Relaxed structures: I4/mmm Sr2ZnN2(001) on Fd-3m MgAl2O4(100)

2 cells of Sr2ZnN2(001) on 1 of MgAl2O4(100), with [110] along [011]; the film is strained by +4.9% and +4.9% in the plane and −1.8% along its normal. The learned potential PET-MAD placed the film on the substrate, for up to three pairs of terminations. DFT then relaxed up to 6 Å on each side of the interface, with the rest of the substrate held and the rest of the film rigid, and the same atoms of each slab alone.

The interface (18 Al, 9 Mg, 16 N, 36 O, 16 Sr and 8 Zn atoms), relaxed in r2SCAN+rVV10:
103
Lattice="5.7005 0 0 0 5.7005 0 0 0 57.6" pbc="T T F"
O 1.285 3.203 7.207
Al 5.66 3.941 7.841
O 4.088 4.568 7.756
Mg 2.751 3.095 8.378
O 5.614 1.124 9.451
Al 4.183 5.614 9.49
O 2.785 1.272 9.557
O 0.094 4.374 9.582
Al 1.347 0.054 9.815
O 2.715 4.439 9.827
Mg 0.008 2.702 10.621
O 4.086 0.012 11.5
O 1.56 0.078 11.619
Al 2.87 1.448 11.644
O 4.125 2.849 11.744
Al 2.835 4.282 11.664
O 1.573 2.844 11.767
Mg 5.639 5.698 12.667
O 2.85 1.578 13.558
O 2.85 4.122 13.558
Al 1.425 2.85 13.666
Al 4.275 2.85 13.666
O 0 1.578 13.774
O 0 4.122 13.774
Mg 2.85 0 14.674
O 1.272 2.85 15.573
O 4.429 2.85 15.573
Al 0 1.425 15.682
Al 0 4.275 15.682
O 1.272 0 15.79
O 4.429 0 15.79
Mg 2.85 2.85 16.689
O 0 1.272 17.589
O 0 4.429 17.589
Al 1.425 0 17.697
Al 4.275 0 17.697
O 2.85 1.272 17.805
O 2.85 4.429 17.805
Mg 0 2.85 18.705
O 1.578 0 19.604
O 4.122 0 19.604
Al 2.85 1.425 19.712
Al 2.85 4.275 19.712
O 1.578 2.85 19.821
O 4.122 2.85 19.821
Mg 5.696 5.636 20.706
O 2.863 1.557 21.623
O 5.637 1.552 21.747
Al 1.43 2.829 21.702
Al 4.26 2.868 21.735
O 2.855 4.135 21.655
O 0.002 4.088 21.871
Mg 2.923 0.018 22.873
Al 5.663 1.32 23.545
O 1.289 2.704 23.515
O 4.466 2.777 23.775
Al 0.118 4.193 23.85
O 1.25 0.077 23.932
O 4.557 5.6 23.956
Mg 2.736 2.786 24.842
O 1.093 3.994 25.57
Al 1.387 0.002 25.916
O 2.589 1.241 25.922
Sr 3.959 0.23 27.584
Sr 1.095 2.92 27.647
N 0.774 0.204 27.668
N 3.691 3.368 27.942
Zn 1.042 0.057 29.479
Zn 3.928 3.014 29.673
N 1.184 5.673 31.285
Sr 3.99 0.035 31.54
N 4.087 2.751 31.461
Sr 1.131 2.848 31.55
Sr 4.007 2.844 33.841
Sr 1.157 5.694 33.841
N 1.159 2.843 34.011
N 4.009 5.693 34.011
Zn 1.158 2.844 35.834
Zn 4.008 5.694 35.834
N 1.159 2.845 37.657
N 4.009 5.695 37.657
Sr 4.008 2.845 37.827
Sr 1.158 5.695 37.827
Sr 1.157 2.844 40.121
Sr 4.007 5.694 40.121
N 4.009 2.843 40.291
N 1.159 5.693 40.291
Zn 4.008 2.844 42.114
Zn 1.158 5.694 42.114
N 4.009 2.845 43.937
N 1.159 5.695 43.937
Sr 1.158 2.845 44.107
Sr 4.008 5.695 44.107
Sr 4.006 2.844 46.392
Sr 1.156 5.695 46.392
N 1.162 2.842 46.56
N 4.013 5.692 46.56
Zn 1.163 2.847 48.381
Zn 4.013 5.697 48.381
N 4.013 0 50.203
N 1.163 2.85 50.203
Sr 1.165 0.001 50.431
Sr 4.016 2.852 50.431

The strained slab of I4/mmm Sr2ZnN2(001) alone (16 N, 16 Sr and 8 Zn atoms), relaxed in r2SCAN+rVV10:
40
Lattice="5.7005 0 0 0 5.7005 0 0 0 36" pbc="T T F"
Sr 3.999 0.013 6.59
Sr 1.148 2.863 6.59
N 0.957 0.202 6.784
N 3.807 3.052 6.784
Zn 1.139 0.028 8.588
Zn 3.989 2.878 8.587
N 4.106 2.768 10.399
N 1.256 5.619 10.4
Sr 1.199 2.824 10.575
Sr 4.049 5.675 10.575
Sr 4.068 2.808 12.862
Sr 1.218 5.658 12.862
N 1.22 2.806 13.032
N 4.07 5.656 13.032
Zn 1.219 2.807 14.855
Zn 4.069 5.657 14.855
N 1.22 2.808 16.678
N 4.07 5.658 16.678
Sr 4.069 2.808 16.848
Sr 1.219 5.658 16.848
Sr 1.218 2.808 19.142
Sr 4.068 5.658 19.142
N 4.07 2.806 19.312
N 1.22 5.656 19.312
Zn 4.069 2.807 21.135
Zn 1.219 5.657 21.135
N 4.07 2.808 22.958
N 1.22 5.658 22.958
Sr 1.219 2.808 23.128
Sr 4.069 5.658 23.128
Sr 4.067 2.808 25.413
Sr 1.217 5.658 25.413
N 1.223 2.805 25.581
N 4.073 5.656 25.581
Zn 1.224 2.81 27.402
Zn 4.074 5.66 27.402
N 1.224 2.814 29.224
N 4.074 5.664 29.224
Sr 4.077 2.815 29.452
Sr 1.226 5.665 29.452
